Relaxed point defects in Ba4LaS5 (I4/m)

Each is one defect in a periodic cell, named by the atoms that it adds and removes. Nearby atoms may have rearranged, and its site needn't be the most stable one. Unless it was free, the lattice is the bulk crystal's, which may come from another functional.

One Ba vacancy (Ba19La5S25), relaxed in r2SCAN+rVV10:
49
Lattice="0 9.898 0 -9.898 0 0 14.8469 -14.8469 15.663" pbc="T T T"
La -0.009 0.08 0
S -7.122 0.789 0
Ba -4.128 1.964 0
S -1.103 2.738 0
S -4.855 4.956 0
Ba -1.892 5.865 0
S -9.043 7.28 0
Ba -5.969 7.821 0
S -2.833 8.947 0
S -5.88 -2.159 3.136
Ba -2.976 -0.953 3.113
Ba -6.939 1.005 3.084
S -3.998 2.161 3.137
Ba -0.887 3.002 3.07
La -4.982 4.929 3.053
S -2.16 5.884 3.132
Ba 0.978 6.887 3.074
S -0.001 0.002 3.154
S 2.203 4.031 3.221
S 0.939 -2.787 6.245
S -2.789 -0.934 6.243
S -0.934 2.795 6.245
Ba 1.983 -5.899 6.29
S 4.958 -4.945 6.294
Ba -1.973 -3.997 6.26
Ba 3.999 -1.977 6.264
La 0.008 0.003 6.256
S 2.801 0.933 6.256
Ba 5.907 1.984 6.263
S 5.888 -7.736 9.418
Ba -0.95 -6.926 9.399
S 2.16 -5.883 9.421
La 4.957 -4.945 9.407
S 7.75 -4.016 9.407
Ba 0.958 -2.965 9.4
S 4.015 -2.154 9.418
Ba 6.932 -0.95 9.373
S 0.009 0.004 9.369
Ba 2.976 0.952 9.403
S 7.152 -10.816 12.442
S 2.789 -8.963 12.531
S 8.967 -7.108 12.527
S 4.948 -4.947 12.509
S 10.849 -2.788 12.526
Ba 4.062 -11.845 12.593
La 9.865 -9.918 12.61
Ba 5.927 -7.96 12.589
Ba 11.871 -5.902 12.55
Ba 7.908 -3.944 12.579

One La vacancy (Ba20La4S25), relaxed in r2SCAN+rVV10:
49
Lattice="0 9.898 0 -9.898 0 0 14.8469 -14.8469 15.663" pbc="T T T"
S -6.791 1.004 0
Ba -3.858 1.967 0
S -1.004 3.107 0
Ba -7.931 3.858 0
S -4.949 4.949 0
Ba -1.967 6.04 0
S -8.894 6.791 0
Ba -6.04 7.931 0
S -3.107 8.894 0
Ba -2.931 -0.93 3.055
Ba -6.967 0.93 3.055
Ba -0.93 2.931 3.055
La -4.949 4.949 3.086
Ba 0.93 6.967 3.055
S -5.878 -2.168 3.153
S -4.02 2.168 3.153
S 2.168 4.02 3.153
S -2.168 5.878 3.153
S 0 0 3.54
S 4.949 -4.949 6.186
Ba 1.966 -5.908 6.25
Ba -1.966 -3.99 6.25
S 0.944 -2.81 6.278
Ba 3.99 -1.966 6.25
S -2.81 -0.944 6.278
La 0 0 6.334
S 2.81 0.944 6.278
Ba 5.908 1.966 6.25
S -0.944 2.81 6.278
La 4.949 -4.949 9.329
S 5.893 -7.759 9.385
Ba -0.959 -6.915 9.413
S 2.139 -5.893 9.385
S 7.759 -4.005 9.385
Ba 0.959 -2.983 9.413
S 4.005 -2.139 9.385
Ba 6.915 -0.959 9.413
Ba 2.983 0.959 9.413
S 0 0 9.477
S 4.949 -4.949 12.123
S 7.117 -10.827 12.51
S 2.781 -8.969 12.51
S 8.969 -7.117 12.51
S 10.827 -2.781 12.51
Ba 4.019 -11.916 12.608
La 9.898 -9.898 12.577
Ba 5.879 -7.88 12.608
Ba 11.916 -5.879 12.608
Ba 7.88 -4.019 12.608

One S vacancy (Ba20La5S24), relaxed in r2SCAN+rVV10:
49
Lattice="0 9.898 0 -9.898 0 0 14.8469 -14.8469 15.663" pbc="T T T"
Ba -4 1.973 0
Ba -7.924 4 0
S -4.949 4.949 0.011
Ba -1.973 5.898 0
Ba -5.898 7.924 0
Ba 0.952 -2.933 3.133
S -5.859 -2.131 3.133
Ba -2.933 -0.952 3.133
Ba 2.933 0.952 3.133
S -4.039 2.131 3.133
Ba -0.952 2.933 3.133
S 2.131 4.039 3.133
La -4.949 4.949 3.133
S -2.131 5.859 3.133
Ba 1.973 -5.898 6.265
S 4.949 -4.949 6.254
Ba -1.973 -4 6.265
S 0.939 -2.787 6.275
Ba 4 -1.973 6.265
S -2.787 -0.939 6.275
S 2.787 0.939 6.275
Ba 5.898 1.973 6.265
S -0.939 2.787 6.275
La 0 0 6.433
S 5.891 -7.746 9.391
Ba -0.957 -6.914 9.412
S 2.152 -5.891 9.391
La 4.949 -4.949 9.375
S 7.746 -4.007 9.391
Ba 0.957 -2.984 9.412
S 4.007 -2.152 9.391
Ba 6.914 -0.957 9.412
S 0 0 9.448
Ba 2.984 0.957 9.412
Ba 3.992 -11.863 12.516
S 7.101 -10.84 12.537
S 2.797 -8.956 12.537
Ba 5.906 -7.933 12.516
S 8.956 -7.101 12.537
Ba 11.863 -5.906 12.516
S 4.949 -4.949 12.48
Ba 7.933 -3.992 12.516
S 10.84 -2.797 12.537
La 9.898 -9.898 12.553
La 4.949 -4.949 15.495
S 7.736 -13.907 15.653
S 13.907 -12.06 15.653
S 5.888 -7.736 15.653
S 12.06 -5.888 15.653
